Relaxed structures: Pnma ZrPtGe(001) on R-3m KYS2(0001)

1 cell of ZrPtGe(001) on 2 of KYS2(0001), with [010] along [11-20]; the film is strained by +4.5% and +1.2% in the plane and −1.9% along its normal. The learned potential PET-MAD placed the film on the substrate, for up to three pairs of terminations. DFT then relaxed up to 6 Å on each side of the interface, with the rest of the substrate held and the rest of the film rigid, and the same atoms of each slab alone.

The interface (6 Ge, 6 K, 6 Pt, 12 S, 6 Y and 6 Zr atoms), relaxed in r2SCAN+rVV10:
42
Lattice="-2.0133 3.4871 0 -6.0398 -3.4871 0 0 0 48" pbc="T T F"
K -4.053 -0.016 7.25
S -6.035 -1.158 9.125
S -2.022 -1.166 9.088
Y -4.048 -2.336 10.613
Y -1.998 1.169 10.565
S -4.012 0.011 12.079
S -0.016 -0.008 12.08
K -6.04 -1.162 14.21
K -2.013 -1.162 14.21
S -4.027 -2.325 16.361
S -2.013 1.162 16.361
Y -4.027 0 17.846
Y 0 0 17.846
S -6.04 -1.162 19.331
S -2.013 -1.162 19.331
K -4.027 -2.325 21.482
K -2.013 1.162 21.482
S -6.022 -3.473 23.613
S -4.028 0.003 23.619
Y -6.047 -1.162 25.128
Y -1.985 -1.142 25.097
S -4.019 -2.314 26.581
S -1.998 1.175 26.555
K -3.982 0.035 28.46
Pt -4.177 -2.393 30.937
Ge -1.894 -1.075 31.022
Zr -1.28 1.606 31.579
Zr -4.202 -0.082 32.5
Ge -5.014 -2.874 33.134
Pt -1.266 -0.709 33.508
Pt -6.613 -1.472 34.419
Ge -2.901 0.671 34.87
Zr -3.572 -2.042 35.332
Zr -0.551 -0.297 36.355
Ge -5.925 -1.077 36.834
Pt -3.599 0.267 37.273
Pt -4.287 -2.457 38.188
Ge -1.983 -1.126 38.559
Zr -1.138 1.687 39.267
Zr -4.325 -0.146 40.091
Pt -1.118 -0.635 40.743
Ge -4.897 -2.803 40.753

The strained slab of Pnma ZrPtGe(001) alone (6 Ge, 6 Pt and 6 Zr atoms), relaxed in r2SCAN+rVV10:
18
Lattice="-2.0133 3.4871 0 -6.0398 -3.4871 0 0 0 23.04" pbc="T T F"
Pt -4.138 -2.364 6.602
Ge -1.901 -1.072 6.658
Zr -1.315 1.592 7.284
Zr -4.198 -0.073 8.168
Ge -5.003 -2.863 8.787
Pt -1.255 -0.699 9.169
Pt -6.604 -1.462 10.085
Ge -2.894 0.679 10.536
Zr -3.568 -2.035 10.993
Zr -0.546 -0.289 12.02
Ge -5.92 -1.069 12.498
Pt -3.594 0.275 12.937
Pt -4.282 -2.449 13.852
Ge -1.978 -1.118 14.223
Zr -1.133 1.695 14.932
Zr -4.32 -0.138 15.756
Ge -4.891 -2.795 16.417
Pt -1.112 -0.627 16.407

The interface (6 Ge, 6 K, 6 Pt, 12 S, 6 Y and 6 Zr atoms), relaxed in r2SCAN+rVV10:
42
Lattice="-2.0133 3.4871 0 -6.0398 -3.4871 0 0 0 48" pbc="T T F"
K -4.053 -0.016 7.273
S -6.035 -1.158 9.148
S -2.022 -1.166 9.111
Y -4.048 -2.336 10.636
Y -1.998 1.169 10.588
S -4.012 0.011 12.102
S -0.016 -0.008 12.103
K -6.04 -1.162 14.233
K -2.013 -1.162 14.233
S -4.027 -2.325 16.384
S -2.013 1.162 16.384
Y -4.027 0 17.869
Y 0 0 17.869
S -6.04 -1.162 19.354
S -2.013 -1.162 19.354
K -4.027 -2.325 21.505
K -2.013 1.162 21.505
S -2.035 3.47 23.636
S -3.978 0.022 23.69
Y -6.052 -1.175 25.1
Y -3.994 2.338 25.196
S -6.069 1.14 26.481
S -1.959 1.186 26.783
K -4.238 -0.126 28.331
Pt -1.494 1.445 29.569
Ge -7.597 0.245 30.322
Pt -4.092 2.277 30.549
Zr -5.105 -0.646 31.327
Zr -2.105 1.092 32.164
Ge -4.844 1.83 32.816
Pt -7.219 0.461 32.982
Pt -4.488 -0.289 34.094
Ge -6.756 -1.598 34.501
Zr -3.401 2.663 34.993
Zr -6.486 0.884 36.052
Ge -3.775 0.122 36.448
Pt -1.364 1.521 36.941
Pt -4.136 2.238 37.715
Ge -7.813 0.121 38.527
Zr -5.064 -0.615 38.809
Zr -2.307 0.978 39.559
Ge -4.851 1.833 40.198

The strained slab of Pnma ZrPtGe(001) alone (6 Ge, 6 Pt and 6 Zr atoms), relaxed in r2SCAN+rVV10:
18
Lattice="-2.0133 3.4871 0 -6.0398 -3.4871 0 0 0 24" pbc="T T F"
Pt -1.501 1.412 6.785
Ge -7.52 0.261 7.399
Pt -4.111 2.233 7.539
Zr -4.937 -0.573 8.146
Zr -2.094 1.069 9.238
Ge -4.84 1.806 9.804
Pt -7.175 0.459 9.997
Pt -4.432 -0.283 11.066
Ge -6.691 -1.586 11.501
Zr -3.354 2.664 11.984
Zr -6.439 0.885 13.044
Ge -3.727 0.124 13.439
Pt -1.316 1.522 13.932
Pt -4.088 2.24 14.706
Ge -7.766 0.123 15.519
Zr -5.016 -0.613 15.801
Zr -2.26 0.98 16.551
Ge -4.803 1.834 17.19

The interface (6 Ge, 6 K, 6 Pt, 12 S, 6 Y and 6 Zr atoms), relaxed in r2SCAN+rVV10:
42
Lattice="-2.0133 3.4871 0 -6.0398 -3.4871 0 0 0 48" pbc="T T F"
K -4.053 -0.016 7.228
S -6.035 -1.158 9.104
S -2.022 -1.166 9.066
Y -1.998 1.169 10.543
Y -4.048 -2.336 10.591
S -4.012 0.011 12.057
S -0.016 -0.008 12.058
K -6.04 -1.162 14.188
K -2.013 -1.162 14.188
S -4.027 -2.325 16.339
S -2.013 1.162 16.339
Y -4.027 0 17.825
Y 0 0 17.825
S -6.04 -1.162 19.31
S -2.013 -1.162 19.31
K -4.027 -2.325 21.461
K -2.013 1.162 21.461
S -6.039 -3.48 23.63
S -4.002 0.02 23.658
Y -6.049 -1.16 25.123
Y -1.979 -1.135 25.145
S -4.029 -2.318 26.55
S -1.976 1.192 26.698
K -4.088 -0.025 28.391
Ge -4.836 -2.759 30.346
Zr -1.351 1.579 30.804
Zr -4.65 -0.325 31.772
Ge -1.863 -1.04 31.934
Pt -5.589 -3.189 32.766
Pt -2.32 1.021 33.541
Ge -5.956 -1.077 34.059
Zr -3.214 -1.819 34.411
Zr -0.298 -0.135 35.481
Ge -2.989 0.635 35.991
Pt -5.257 -0.676 36.396
Pt -2.502 -1.408 37.495
Ge -4.817 -2.746 37.662
Zr -1.514 1.491 38.224
Zr -4.712 -0.358 39.357
Pt -5.57 -3.166 39.923
Ge -2.137 -1.196 40.072
Pt -2.131 1.132 40.683

The strained slab of Pnma ZrPtGe(001) alone (6 Ge, 6 Pt and 6 Zr atoms), relaxed in r2SCAN+rVV10:
18
Lattice="-2.0133 3.4871 0 -6.0398 -3.4871 0 0 0 24" pbc="T T F"
Ge -4.839 -2.746 6.827
Zr -1.351 1.593 7.432
Zr -4.623 -0.297 8.189
Ge -1.875 -1.035 8.456
Pt -5.575 -3.17 9.275
Pt -2.285 1.054 10.071
Ge -5.9 -1.034 10.54
Zr -3.19 -1.795 10.909
Zr -0.265 -0.105 11.984
Ge -2.966 0.659 12.496
Pt -5.234 -0.652 12.901
Pt -2.479 -1.384 13.999
Ge -4.794 -2.723 14.166
Zr -1.491 1.515 14.729
Zr -4.689 -0.335 15.861
Pt -5.547 -3.143 16.427
Ge -2.114 -1.172 16.576
Pt -2.108 1.156 17.187
